Relaxed structures from a DFT study of the reaction MoH2Cp2* → MoH2(cyclo[CCHCHCHCH])(Cp)* + H* on Mo(110) precovered with 11.4 O per nm²

They can include metastable forms and reference structures, such as a clean host or a free molecule. Learned potentials proposed many of the starting structures, and made any amorphous part.

A slab (Mo100O20), relaxed in rev-vdW-DF2 with the first 50 atoms held:
120
Lattice="13.6343 0 0 -4.5448 12.8545 0 0 0 25" pbc="T T F"
Mo 0 0 6
Mo 2.727 0 6
Mo 5.454 0 6
Mo 8.181 0 6
Mo 10.907 0 6
Mo -0.909 2.571 6
Mo 1.818 2.571 6
Mo 4.545 2.571 6
Mo 7.272 2.571 6
Mo 9.998 2.571 6
Mo -1.818 5.142 6
Mo 0.909 5.142 6
Mo 3.636 5.142 6
Mo 6.363 5.142 6
Mo 9.089 5.142 6
Mo -2.727 7.713 6
Mo 0 7.713 6
Mo 2.727 7.713 6
Mo 5.454 7.713 6
Mo 8.181 7.713 6
Mo -3.636 10.284 6
Mo -0.909 10.284 6
Mo 1.818 10.284 6
Mo 4.545 10.284 6
Mo 7.272 10.284 6
Mo 0.909 1.286 8.226
Mo 3.636 1.286 8.226
Mo 6.363 1.286 8.226
Mo 9.089 1.286 8.226
Mo 11.816 1.286 8.226
Mo 0 3.856 8.226
Mo 2.727 3.856 8.226
Mo 5.454 3.856 8.226
Mo 8.181 3.856 8.226
Mo 10.907 3.856 8.226
Mo -0.909 6.427 8.226
Mo 1.818 6.427 8.226
Mo 4.545 6.427 8.226
Mo 7.272 6.427 8.226
Mo 9.999 6.427 8.226
Mo -1.818 8.998 8.226
Mo 0.909 8.998 8.226
Mo 3.636 8.998 8.226
Mo 6.363 8.998 8.226
Mo 9.089 8.998 8.226
Mo -2.727 11.569 8.226
Mo 0 11.569 8.226
Mo 2.727 11.569 8.226
Mo 5.454 11.569 8.226
Mo 8.181 11.569 8.226
Mo 7.304 2.554 10.446
Mo 9.99 2.643 10.439
Mo -1.803 5.142 10.437
Mo 6.389 5.097 10.436
Mo 9.068 5.218 10.428
Mo 2.762 7.609 10.446
Mo -2.719 7.72 10.433
Mo 1.855 10.191 10.45
Mo -3.631 10.308 10.442
Mo 0.003 0.018 10.451
Mo 10.901 0.036 10.479
Mo 1.83 2.536 10.465
Mo 4.581 2.487 10.464
Mo -0.908 2.569 10.469
Mo 3.671 5.046 10.455
Mo 0.921 5.094 10.465
Mo 0.012 7.666 10.469
Mo 5.503 7.66 10.489
Mo 8.163 7.763 10.463
Mo 4.605 10.243 10.495
Mo -0.896 10.25 10.469
Mo 7.26 10.311 10.537
Mo -1.8 12.83 10.462
Mo 0.943 12.772 10.458
Mo 3.679 12.833 10.456
Mo 10.092 6.501 12.522
Mo 10.877 4.015 12.571
Mo 3.76 8.571 12.648
Mo 6.484 0.876 12.676
Mo 3.746 1.12 12.724
Mo 0.989 1.281 12.712
Mo 11.798 1.458 12.663
Mo 9.036 1.61 12.656
Mo 5.589 3.454 12.669
Mo 2.819 3.681 12.725
Mo 0.039 3.9 12.718
Mo 8.155 4.181 12.656
Mo 4.704 6.003 12.666
Mo 1.934 6.25 12.713
Mo -0.856 6.479 12.68
Mo 1.041 8.844 12.718
Mo -1.715 9.013 12.665
Mo 9.254 9.088 12.663
Mo 2.841 11.157 12.651
Mo 0.117 11.408 12.726
Mo -2.637 11.569 12.714
Mo 8.258 11.729 12.683
Mo 7.264 6.8 12.808
Mo 5.379 11.96 12.827
Mo 6.252 9.395 12.964
O 7.356 2.536 13.643
O 6.5 5.13 13.653
O 5.362 7.679 13.72
O 4.45 10.225 13.713
O 3.709 12.825 13.67
O 12.117 3.105 13.829
O 5.088 0.162 13.921
O 2.287 0.334 13.917
O 13.088 0.528 13.861
O 4.179 2.742 13.911
O 1.344 2.92 13.903
O 3.261 5.305 13.898
O 0.415 5.522 13.896
O 2.338 7.87 13.905
O -0.454 8.051 13.888
O 7.794 8.401 13.859
O 1.443 10.448 13.923
O -1.348 10.574 13.9
O 9.549 10.704 13.861
O 6.782 11.092 13.919
